Relaxed crystal structures

Ta2RuB2 (P4/mbm), relaxed in PBE:
{"group": "P4/mbm", "cell": {"a": 5.858, "c": 3.472}, "sites": [["Ru", "2a", 0, 0, 0], ["Ta", "4h", 0.1763, 0.6763, 0.5], ["B", "4g", 0.3855, 0.8855, 0]]}

Ta2OsB2 (P4/mbm), relaxed in PBE:
{"group": "P4/mbm", "cell": {"a": 5.848, "c": 3.519}, "sites": [["Os", "2a", 0, 0, 0], ["Ta", "4h", 0.176, 0.676, 0.5], ["B", "4g", 0.3845, 0.8845, 0]]}

Ta2ReB2 (P4/mbm), relaxed in PBE:
{"group": "P4/mbm", "cell": {"a": 6.034, "c": 3.31}, "sites": [["Re", "2a", 0, 0, 0], ["Ta", "4h", 0.1744, 0.6744, 0.5], ["B", "4g", 0.3867, 0.8867, 0]]}

Hf2OsB2 (P4/mbm), no spin, relaxed in PBE:
{"group": "P4/mbm", "cell": {"a": 6.133, "c": 3.435}, "sites": [["Os", "2a", 0, 0, 0], ["Hf", "4h", 0.179, 0.679, 0.5], ["B", "4g", 0.3915, 0.8915, 0]]}

Ta2VB2 (P4/mbm), relaxed in PBE:
{"group": "P4/mbm", "cell": {"a": 6.013, "c": 3.251}, "sites": [["V", "2a", 0, 0, 0], ["Ta", "4h", 0.1805, 0.6805, 0.5], ["B", "4g", 0.3903, 0.8903, 0]]}

W3B2 (P4/mbm), relaxed in PBE:
{"group": "P4/mbm", "cell": {"a": 6.063, "c": 3.166}, "sites": [["W", "2a", 0, 0, 0], ["W", "4h", 0.1684, 0.6684, 0.5], ["B", "4g", 0.3815, 0.8815, 0]]}

Nb2OsB2 (P4/mbm), relaxed in PBE:
{"group": "P4/mbm", "cell": {"a": 5.868, "c": 3.5}, "sites": [["Os", "2a", 0, 0, 0], ["Nb", "4h", 0.1759, 0.6759, 0.5], ["B", "4g", 0.3855, 0.8855, 0]]}
